Relaxed structures from a DFT study of a vacancy on an outer site of N in free-standing monolayer MoSi2N4

They can include metastable forms and reference structures, such as a clean host or a free molecule. Learned potentials proposed many of the starting structures, and made any amorphous part.

A slab (Mo36N143Si72, net moment 1 μB), relaxed in HSE06:
251
Lattice="17.2989 0 0 -8.6494 14.9813 0 0 0 23" pbc="T T F"
N 1.44 0.834 8.026
N 4.326 0.833 8.029
N 7.207 0.832 8.033
N 10.089 0.832 8.032
N 12.97 0.833 8.031
N 15.853 0.834 8.027
N -0.003 3.333 8.027
N 2.883 3.332 8.03
N 5.765 3.33 8.037
N 8.646 3.331 8.036
N 11.528 3.332 8.033
N 14.411 3.332 8.03
N -1.444 5.83 8.033
N 1.441 5.828 8.035
N 4.325 5.827 8.041
N 7.207 5.829 8.041
N 10.088 5.83 8.038
N 12.97 5.831 8.035
N -2.885 8.326 8.037
N 0 8.324 8.036
N 2.884 8.323 8.04
N 5.768 8.324 8.044
N 8.648 8.327 8.043
N 11.53 8.328 8.04
N -4.326 10.823 8.039
N -1.441 10.82 8.036
N 1.443 10.819 8.037
N 4.326 10.819 8.04
N 7.209 10.822 8.044
N 10.09 10.824 8.042
N -5.766 13.318 8.032
N -2.881 13.316 8.031
N 0.001 13.315 8.034
N 2.883 13.316 8.035
N 5.764 13.316 8.034
N 8.648 13.318 8.033
Si -0.003 1.667 8.52
Si 2.883 1.666 8.522
Si 5.766 1.665 8.53
Si 8.648 1.665 8.53
Si 11.529 1.666 8.528
Si 14.412 1.667 8.525
Si -1.445 4.164 8.526
Si 1.44 4.163 8.527
Si 4.324 4.162 8.534
Si 7.206 4.163 8.535
Si 10.087 4.165 8.532
Si 12.97 4.165 8.528
Si -2.886 6.662 8.532
Si -0.001 6.659 8.532
Si 2.883 6.658 8.536
Si 5.766 6.66 8.54
Si 8.647 6.662 8.539
Si 11.529 6.663 8.534
Si -4.326 9.158 8.536
Si -1.442 9.156 8.534
Si 1.442 9.155 8.535
Si 4.325 9.155 8.538
Si 7.208 9.158 8.542
Si 10.089 9.16 8.54
Si -5.767 11.655 8.537
Si -2.882 11.653 8.533
Si 0.001 11.651 8.533
Si 2.884 11.652 8.534
Si 5.766 11.653 8.537
Si 8.649 11.656 8.539
Si -4.322 14.149 8.526
Si -1.44 14.148 8.53
Si 1.441 14.149 8.531
Si 4.323 14.15 8.53
Si -7.209 14.151 8.525
Si 7.205 14.151 8.528
N -0.007 1.669 10.254
N 2.884 1.666 10.255
N 5.768 1.665 10.265
N 8.649 1.666 10.264
N 11.528 1.667 10.262
N 14.409 1.668 10.259
N -1.447 4.164 10.261
N 1.439 4.16 10.261
N 4.323 4.158 10.27
N 7.203 4.165 10.27
N 10.085 4.168 10.266
N 12.967 4.168 10.262
N -2.887 6.662 10.266
N -0.001 6.656 10.267
N 2.882 6.654 10.27
N 5.764 6.658 10.275
N 8.645 6.665 10.273
N 11.527 6.666 10.269
N -4.327 9.159 10.27
N -1.441 9.153 10.268
N 1.443 9.152 10.269
N 4.325 9.154 10.273
N 7.208 9.161 10.277
N 10.088 9.164 10.275
N 0.003 11.649 10.267
N -5.768 11.657 10.272
N -2.88 11.65 10.267
N 2.885 11.651 10.268
N 5.768 11.654 10.271
N 8.653 11.661 10.275
N -4.316 14.145 10.26
N -1.437 14.147 10.264
N 1.443 14.148 10.265
N 4.324 14.15 10.265
N -7.208 14.152 10.258
N 7.204 14.151 10.262
Mo -0.003 0.007 11.484
Mo 2.888 0 11.477
Mo 5.772 -0.001 11.495
Mo 8.652 0 11.495
Mo 11.532 0.002 11.495
Mo 14.413 0.004 11.494
Mo 1.437 2.494 11.485
Mo 4.323 2.492 11.496
Mo 7.208 2.498 11.496
Mo 10.088 2.501 11.494
Mo 12.967 2.502 11.491
Mo 15.848 2.501 11.488
Mo -0.003 4.99 11.495
Mo 2.879 4.986 11.499
Mo 5.761 4.991 11.505
Mo 8.645 4.999 11.501
Mo 11.527 5 11.496
Mo 14.41 4.997 11.494
Mo -4.328 7.494 11.499
Mo -1.442 7.488 11.498
Mo 1.441 7.486 11.499
Mo 4.322 7.488 11.504
Mo 7.204 7.495 11.508
Mo 10.087 7.498 11.504
Mo -5.767 9.994 11.504
Mo -2.882 9.987 11.499
Mo 0.002 9.984 11.499
Mo 2.884 9.986 11.501
Mo 5.766 9.99 11.504
Mo 8.649 9.998 11.51
Mo -7.205 12.498 11.505
Mo -4.321 12.485 11.498
Mo -1.438 12.482 11.497
Mo 1.444 12.483 11.498
Mo 4.326 12.486 11.499
Mo 7.209 12.492 11.502
N 2.869 1.642 12.714
N -0.005 1.663 12.713
N 5.772 1.663 12.727
N 8.652 1.667 12.725
N 11.528 1.669 12.723
N 14.403 1.672 12.721
N 1.436 4.146 12.724
N 4.314 4.146 12.736
N -1.449 4.161 12.724
N 7.205 4.161 12.732
N 10.087 4.166 12.727
N 12.966 4.166 12.724
N 2.88 6.65 12.731
N -2.886 6.658 12.728
N -0.001 6.65 12.729
N 5.76 6.655 12.738
N 8.645 6.663 12.736
N 11.529 6.663 12.73
N -4.324 9.157 12.731
N -1.439 9.151 12.73
N 1.443 9.15 12.73
N 4.323 9.154 12.733
N 7.206 9.164 12.739
N 10.09 9.165 12.737
N -2.878 11.649 12.728
N 0.004 11.649 12.729
N -5.763 11.66 12.735
N 2.885 11.651 12.73
N 5.767 11.657 12.731
N 8.655 11.674 12.741
N -4.319 14.15 12.725
N -1.435 14.148 12.727
N 1.445 14.149 12.727
N -7.199 14.193 12.722
N 4.326 14.153 12.727
N 7.21 14.161 12.726
Si 2.896 1.515 14.437
Si -0.064 1.644 14.443
Si 5.797 1.659 14.462
Si 8.658 1.664 14.459
Si 11.521 1.668 14.457
Si 14.376 1.676 14.454
Si 1.434 4.11 14.46
Si 4.302 4.109 14.472
Si -1.459 4.159 14.459
Si 7.204 4.161 14.467
Si 10.084 4.168 14.462
Si 12.96 4.171 14.458
Si 0.004 6.638 14.464
Si 2.88 6.633 14.466
Si 5.757 6.646 14.473
Si -2.887 6.658 14.462
Si 8.644 6.666 14.47
Si 11.526 6.667 14.465
Si -1.434 9.144 14.464
Si 1.447 9.141 14.465
Si 4.327 9.148 14.468
Si -4.323 9.157 14.465
Si 7.213 9.171 14.474
Si 10.09 9.17 14.472
Si -2.871 11.642 14.463
Si 0.01 11.642 14.464
Si 2.891 11.646 14.465
Si -5.76 11.663 14.472
Si 5.776 11.659 14.466
Si 8.678 11.707 14.478
Si -4.299 14.135 14.466
Si -1.425 14.141 14.461
Si 1.45 14.145 14.462
Si 4.33 14.149 14.462
Si 7.223 14.168 14.464
Si -7.119 14.296 14.451
N 4.391 0.81 14.974
N 7.232 0.824 14.958
N 10.092 0.829 14.958
N 12.952 0.833 14.957
N 15.791 0.841 14.967
N 2.853 3.222 14.953
N -0.025 3.314 14.959
N 5.768 3.318 14.964
N 8.647 3.329 14.959
N 11.523 3.333 14.956
N 14.395 3.336 14.955
N -1.448 5.821 14.959
N 1.442 5.786 14.956
N 4.314 5.789 14.963
N 7.205 5.825 14.967
N 10.086 5.832 14.962
N 12.967 5.832 14.959
N -2.882 8.321 14.961
N 0.006 8.305 14.96
N 2.887 8.304 14.961
N 5.77 8.32 14.966
N 8.65 8.332 14.969
N 11.531 8.331 14.964
N -4.317 10.82 14.961
N -1.43 10.808 14.96
N 1.451 10.808 14.96
N 4.334 10.816 14.961
N 7.229 10.848 14.965
N 10.098 10.837 14.97
N -5.744 13.322 14.972
N -2.859 13.302 14.958
N 0.013 13.307 14.959
N 2.891 13.312 14.959
N 5.779 13.323 14.957
N 8.708 13.403 14.959

A slab (Mo36N143Si72, charge -1), relaxed in HSE06:
251
Lattice="17.2989 0 0 -8.6494 14.9813 0 0 0 23" pbc="T T F"
N 1.441 0.836 8.016
N 4.327 0.833 8.018
N 7.21 0.832 8.017
N 10.09 0.831 8.015
N 12.971 0.832 8.017
N 15.854 0.833 8.018
N -0.002 3.334 8.015
N 2.884 3.334 8.015
N 5.768 3.333 8.019
N 8.65 3.333 8.017
N 11.531 3.333 8.017
N 14.413 3.333 8.019
N -1.445 5.831 8.025
N 1.441 5.829 8.025
N 4.327 5.831 8.025
N 7.21 5.833 8.025
N 10.09 5.835 8.025
N 12.971 5.833 8.025
N -2.887 8.329 8.033
N -0.002 8.324 8.029
N 2.884 8.324 8.029
N 5.769 8.329 8.033
N 8.651 8.333 8.035
N 11.53 8.333 8.035
N -4.329 10.827 8.04
N -1.444 10.821 8.031
N 1.441 10.818 8.028
N 4.326 10.821 8.031
N 7.211 10.827 8.04
N 10.09 10.829 8.042
N -5.766 13.321 8.031
N -2.882 13.317 8.025
N 0 13.314 8.023
N 2.882 13.314 8.023
N 5.764 13.317 8.025
N 8.648 13.321 8.031
Si -0.002 1.668 8.519
Si 2.884 1.668 8.519
Si 5.768 1.666 8.522
Si 8.65 1.666 8.519
Si 11.531 1.666 8.519
Si 14.413 1.666 8.522
Si -1.444 4.164 8.525
Si 1.441 4.162 8.524
Si 4.326 4.164 8.525
Si 7.209 4.166 8.524
Si 10.09 4.167 8.522
Si 12.972 4.166 8.524
Si -2.885 6.663 8.533
Si -0.001 6.659 8.532
Si 2.883 6.659 8.532
Si 5.767 6.663 8.533
Si 8.65 6.667 8.532
Si 11.531 6.667 8.532
Si -4.327 9.163 8.541
Si -1.443 9.157 8.536
Si 1.441 9.155 8.533
Si 4.325 9.157 8.536
Si 7.209 9.163 8.541
Si 10.09 9.166 8.544
Si -5.768 11.662 8.549
Si -2.884 11.656 8.538
Si -0.001 11.651 8.532
Si 2.883 11.651 8.532
Si 5.766 11.656 8.538
Si 8.65 11.662 8.549
Si -1.441 14.149 8.527
Si 1.441 14.148 8.525
Si 4.323 14.149 8.527
Si -7.208 14.155 8.534
Si -4.323 14.152 8.532
Si 7.205 14.152 8.532
N -0.006 1.671 10.246
N 2.888 1.671 10.246
N 8.653 1.666 10.249
N 11.528 1.667 10.249
N 5.775 1.665 10.251
N 14.406 1.665 10.251
N -1.445 4.163 10.255
N 1.441 4.158 10.255
N 4.327 4.163 10.255
N 7.21 4.17 10.254
N 10.09 4.173 10.252
N 12.971 4.17 10.254
N -2.884 6.663 10.264
N 0 6.653 10.263
N 2.882 6.653 10.263
N 5.766 6.662 10.264
N 8.65 6.672 10.263
N 11.531 6.672 10.263
N 1.441 9.15 10.264
N -4.328 9.165 10.272
N -1.442 9.153 10.266
N 4.324 9.153 10.266
N 7.21 9.165 10.272
N 10.09 9.173 10.275
N 0 11.648 10.263
N 2.882 11.648 10.263
N -5.772 11.669 10.281
N -2.884 11.654 10.269
N 5.766 11.654 10.269
N 8.654 11.669 10.281
N -4.316 14.148 10.261
N -1.438 14.146 10.258
N 1.441 14.146 10.256
N 4.32 14.147 10.258
N 7.198 14.148 10.26
N -7.208 14.159 10.262
Mo -0.007 0.013 11.479
Mo 2.889 0.013 11.479
Mo 5.773 0.002 11.49
Mo 8.652 0.001 11.486
Mo 11.529 0.001 11.486
Mo 14.408 0.002 11.49
Mo 1.441 2.492 11.482
Mo 4.332 2.497 11.481
Mo 7.215 2.503 11.479
Mo 10.09 2.504 11.478
Mo 12.965 2.503 11.479
Mo 15.849 2.497 11.48
Mo -2.885 4.995 11.49
Mo 0 4.984 11.492
Mo 2.882 4.984 11.492
Mo 5.766 4.995 11.49
Mo 8.65 5.004 11.487
Mo 11.531 5.004 11.487
Mo -4.325 7.498 11.498
Mo -1.44 7.486 11.496
Mo 1.441 7.482 11.495
Mo 4.323 7.486 11.496
Mo 7.207 7.498 11.498
Mo 10.09 7.504 11.499
Mo -5.768 10.005 11.51
Mo -2.882 9.99 11.5
Mo 0.001 9.983 11.496
Mo 2.882 9.983 11.496
Mo 5.764 9.99 11.5
Mo 8.65 10.005 11.51
Mo -7.208 12.515 11.522
Mo -4.324 12.493 11.505
Mo -1.44 12.484 11.495
Mo 1.441 12.482 11.492
Mo 4.322 12.484 11.495
Mo 7.206 12.493 11.505
N -0.02 1.662 12.699
N 2.902 1.662 12.7
N 5.788 1.672 12.711
N 8.658 1.672 12.709
N 11.523 1.672 12.709
N 14.392 1.672 12.711
N 1.441 4.139 12.719
N -1.443 4.15 12.721
N 4.325 4.15 12.721
N 7.214 4.166 12.715
N 10.09 4.17 12.713
N 12.967 4.166 12.715
N 0.002 6.644 12.725
N 2.88 6.644 12.725
N -2.881 6.655 12.726
N 5.764 6.655 12.727
N 8.649 6.666 12.725
N 11.532 6.666 12.725
N -1.439 9.149 12.728
N 1.441 9.145 12.726
N 4.321 9.149 12.728
N -4.323 9.161 12.733
N 7.205 9.161 12.733
N 10.09 9.169 12.737
N 0.002 11.647 12.725
N 2.88 11.647 12.725
N -5.767 11.674 12.746
N -2.878 11.652 12.729
N 5.76 11.652 12.729
N 8.649 11.675 12.746
N 1.441 14.149 12.719
N -7.208 14.228 12.734
N -4.32 14.161 12.729
N -1.435 14.15 12.721
N 4.317 14.15 12.721
N 7.201 14.161 12.729
Si 5.833 1.664 14.446
Si 8.669 1.666 14.442
Si 11.512 1.666 14.442
Si 14.347 1.665 14.445
Si 7.214 4.167 14.449
Si 10.09 4.172 14.447
Si 12.966 4.167 14.448
Si -0.074 1.478 14.451
Si 2.956 1.478 14.452
Si -1.43 4.104 14.459
Si 1.441 4.055 14.459
Si 4.312 4.103 14.459
Si -2.877 6.643 14.461
Si 0.007 6.611 14.46
Si 2.875 6.611 14.46
Si 5.758 6.642 14.461
Si 8.649 6.671 14.459
Si 11.532 6.671 14.459
Si -1.438 9.135 14.462
Si 1.441 9.127 14.46
Si 4.32 9.135 14.462
Si -4.327 9.168 14.468
Si 7.209 9.169 14.468
Si 10.09 9.183 14.472
Si -2.884 11.647 14.465
Si 0.001 11.636 14.459
Si 2.881 11.636 14.459
Si 5.766 11.647 14.465
Si -5.785 11.717 14.492
Si 8.667 11.718 14.492
Si -4.331 14.15 14.482
Si -1.436 14.14 14.457
Si 1.441 14.139 14.453
Si 4.317 14.14 14.457
Si 7.212 14.15 14.481
Si -7.209 14.502 14.492
N 7.259 0.825 14.949
N 10.09 0.825 14.95
N 12.921 0.825 14.949
N -0.005 3.22 14.945
N 2.886 3.219 14.945
N 5.789 3.326 14.95
N 8.657 3.332 14.945
N 11.524 3.332 14.945
N 14.391 3.326 14.95
N 4.472 0.817 14.982
N 15.708 0.818 14.982
N -1.439 5.785 14.955
N 1.441 5.754 14.951
N 4.321 5.785 14.956
N 7.212 5.828 14.957
N 10.09 5.834 14.955
N 12.968 5.829 14.957
N -2.884 8.312 14.961
N 0.002 8.287 14.958
N 2.88 8.287 14.958
N 5.766 8.312 14.961
N 8.651 8.333 14.965
N 11.53 8.333 14.965
N -4.332 10.833 14.964
N -1.438 10.801 14.96
N 1.441 10.796 14.958
N 4.32 10.801 14.96
N 7.215 10.833 14.965
N 10.091 10.84 14.977
N -2.869 13.304 14.957
N 0.005 13.301 14.956
N 2.876 13.301 14.956
N 5.751 13.304 14.957
N -5.792 13.373 14.985
N 8.674 13.374 14.985

A slab (Mo36N143Si72, charge +1), relaxed in rev-vdW-DF2:
251
Lattice="17.4158 0 0 -8.7079 15.0825 0 0 0 23" pbc="T T F"
N 1.451 0.838 8.004
N 4.357 0.838 8.007
N 7.258 0.838 8.017
N 10.159 0.839 8.02
N 13.061 0.838 8.018
N 15.962 0.838 8.008
N -0.001 3.354 8.008
N 2.904 3.354 8.007
N 5.807 3.352 8.017
N 8.708 3.352 8.021
N 11.61 3.352 8.021
N 14.512 3.352 8.017
N -1.452 5.866 8.018
N 1.451 5.868 8.012
N 4.355 5.866 8.018
N 7.257 5.865 8.021
N 10.159 5.865 8.022
N 13.061 5.865 8.021
N -2.903 8.379 8.02
N 0 8.38 8.016
N 2.903 8.38 8.016
N 5.806 8.379 8.02
N 8.708 8.378 8.021
N 11.61 8.378 8.021
N -4.354 10.892 8.017
N -1.451 10.892 8.016
N 1.451 10.893 8.016
N 4.353 10.892 8.016
N 7.256 10.892 8.017
N 10.159 10.891 8.016
N -5.804 13.404 8.007
N -2.9 13.405 8.011
N 0.001 13.407 8.016
N 2.902 13.407 8.016
N 5.803 13.405 8.011
N 8.706 13.404 8.007
Si -0.002 1.677 8.492
Si 2.904 1.677 8.492
Si 5.807 1.677 8.506
Si 8.709 1.677 8.513
Si 11.61 1.677 8.513
Si 14.511 1.677 8.506
Si -1.453 4.191 8.506
Si 1.451 4.192 8.497
Si 4.355 4.191 8.506
Si 7.258 4.19 8.514
Si 10.159 4.19 8.515
Si 13.061 4.19 8.514
Si -2.904 6.704 8.513
Si 0 6.705 8.508
Si 2.903 6.705 8.508
Si 5.806 6.704 8.513
Si 8.708 6.703 8.515
Si 11.61 6.703 8.515
Si -4.354 9.216 8.513
Si -1.451 9.217 8.511
Si 1.451 9.218 8.51
Si 4.354 9.217 8.511
Si 7.257 9.216 8.513
Si 10.159 9.216 8.514
Si -5.805 11.729 8.506
Si -2.901 11.73 8.508
Si 0 11.731 8.51
Si 2.902 11.731 8.51
Si 5.804 11.73 8.508
Si 8.708 11.729 8.506
Si -7.257 14.243 8.492
Si -4.351 14.243 8.497
Si -1.45 14.244 8.508
Si 1.451 14.245 8.511
Si 4.352 14.244 8.508
Si 7.254 14.243 8.497
N -0.004 1.678 10.241
N 2.907 1.678 10.241
N 1.451 4.193 10.246
N -7.257 14.24 10.241
N -4.351 14.243 10.245
N 7.254 14.243 10.245
N 5.805 1.678 10.256
N 8.708 1.677 10.261
N 11.611 1.677 10.261
N 14.513 1.678 10.256
N -1.453 4.188 10.256
N 4.356 4.188 10.256
N 7.256 4.189 10.262
N 10.159 4.19 10.263
N 13.062 4.189 10.262
N -2.904 6.702 10.261
N -0.001 6.703 10.256
N 2.903 6.703 10.256
N 5.806 6.702 10.261
N 8.708 6.703 10.263
N 11.61 6.703 10.263
N -4.355 9.217 10.26
N -1.452 9.217 10.258
N 1.451 9.217 10.257
N 4.355 9.217 10.258
N 7.258 9.217 10.261
N 10.159 9.218 10.262
N -5.807 11.73 10.255
N -2.903 11.73 10.255
N 0 11.731 10.257
N 2.903 11.731 10.257
N 5.806 11.73 10.256
N 8.71 11.73 10.255
N -1.451 14.245 10.255
N 1.451 14.246 10.258
N 4.354 14.245 10.256
Mo 2.905 -0.001 11.478
Mo 5.805 0.001 11.498
Mo 8.708 0 11.503
Mo 11.611 0 11.503
Mo 14.513 0.001 11.498
Mo -1.452 2.514 11.499
Mo 1.451 2.517 11.478
Mo 4.354 2.514 11.499
Mo 7.256 2.513 11.507
Mo 10.159 2.514 11.507
Mo 13.062 2.513 11.507
Mo -2.902 5.027 11.507
Mo 0 5.027 11.498
Mo 2.903 5.027 11.498
Mo 5.805 5.027 11.507
Mo 8.708 5.027 11.509
Mo 11.611 5.027 11.509
Mo -4.354 7.541 11.507
Mo -1.452 7.541 11.503
Mo 1.451 7.541 11.501
Mo 4.354 7.541 11.503
Mo 7.257 7.541 11.507
Mo 10.159 7.541 11.508
Mo -5.805 10.055 11.506
Mo -2.903 10.055 11.503
Mo 0 10.055 11.502
Mo 2.903 10.055 11.502
Mo 5.806 10.055 11.503
Mo 8.708 10.055 11.507
Mo -7.257 12.568 11.499
Mo -4.355 12.568 11.498
Mo -1.452 12.569 11.501
Mo 1.451 12.569 11.502
Mo 4.354 12.569 11.501
Mo 7.257 12.569 11.498
Mo 8.705 15.081 11.478
N 0.029 1.659 12.731
N 2.874 1.659 12.731
N 5.799 1.674 12.75
N 1.451 4.183 12.738
N 0.001 6.701 12.747
N 2.902 6.701 12.747
N -1.451 9.217 12.749
N 1.451 9.216 12.747
N 4.354 9.217 12.749
N -5.807 11.737 12.749
N -2.905 11.733 12.746
N -0.001 11.731 12.747
N 2.903 11.731 12.747
N 5.807 11.733 12.746
N 8.71 11.738 12.75
N -4.36 14.248 12.737
N -1.454 14.246 12.746
N 1.451 14.245 12.749
N 4.357 14.245 12.746
N 7.263 14.248 12.737
N -7.257 14.278 12.73
N 8.707 1.675 12.752
N 11.612 1.675 12.752
N 14.52 1.674 12.75
N -1.447 4.185 12.75
N 4.349 4.185 12.75
N 7.254 4.188 12.754
N 10.159 4.189 12.754
N 13.064 4.188 12.754
N -2.901 6.703 12.752
N 5.804 6.703 12.752
N 8.707 6.704 12.754
N 11.611 6.704 12.754
N -4.354 9.219 12.751
N 7.256 9.219 12.752
N 10.159 9.22 12.753
Si -0.019 1.687 14.439
Si 2.922 1.686 14.44
Si -7.257 14.223 14.44
Si 5.81 1.681 14.493
Si 8.709 1.676 14.497
Si 11.61 1.676 14.497
Si 14.509 1.681 14.493
Si -1.458 4.191 14.493
Si 1.451 4.194 14.476
Si 4.36 4.191 14.493
Si 7.259 4.191 14.499
Si 10.159 4.19 14.5
Si 13.059 4.191 14.499
Si -2.903 6.704 14.497
Si 0 6.704 14.491
Si 2.903 6.704 14.491
Si 5.806 6.704 14.497
Si 8.708 6.703 14.499
Si 11.61 6.703 14.499
Si -4.354 9.216 14.497
Si -1.451 9.217 14.494
Si 1.451 9.217 14.492
Si 4.354 9.217 14.494
Si 7.257 9.216 14.497
Si 10.159 9.214 14.498
Si -5.807 11.725 14.493
Si -2.902 11.73 14.49
Si 0 11.731 14.492
Si 2.902 11.731 14.492
Si 5.804 11.73 14.49
Si 8.71 11.724 14.493
Si -4.35 14.242 14.476
Si -1.45 14.244 14.49
Si 1.451 14.244 14.494
Si 4.353 14.244 14.49
Si 7.253 14.242 14.476
N 4.335 0.835 14.988
N 7.251 0.837 14.992
N 10.159 0.837 14.993
N 13.067 0.837 14.992
N 15.984 0.835 14.989
N 0.012 3.337 14.989
N 2.891 3.336 14.989
N 5.803 3.35 14.996
N 8.707 3.351 14.995
N 11.611 3.351 14.995
N 14.516 3.35 14.996
N -1.448 5.861 14.992
N 1.451 5.859 14.985
N 4.351 5.861 14.992
N 7.255 5.865 14.995
N 10.159 5.865 14.996
N 13.063 5.865 14.995
N -2.902 8.38 14.993
N 0 8.377 14.989
N 2.902 8.377 14.989
N 5.805 8.38 14.993
N 8.708 8.381 14.995
N 11.611 8.38 14.995
N -4.356 10.898 14.992
N -1.453 10.894 14.989
N 1.451 10.893 14.988
N 4.355 10.894 14.989
N 7.259 10.898 14.992
N 10.159 10.896 14.996
N -5.813 13.425 14.988
N -2.908 13.41 14.985
N -0.002 13.407 14.989
N 2.904 13.407 14.989
N 5.811 13.41 14.985
N 8.716 13.425 14.988
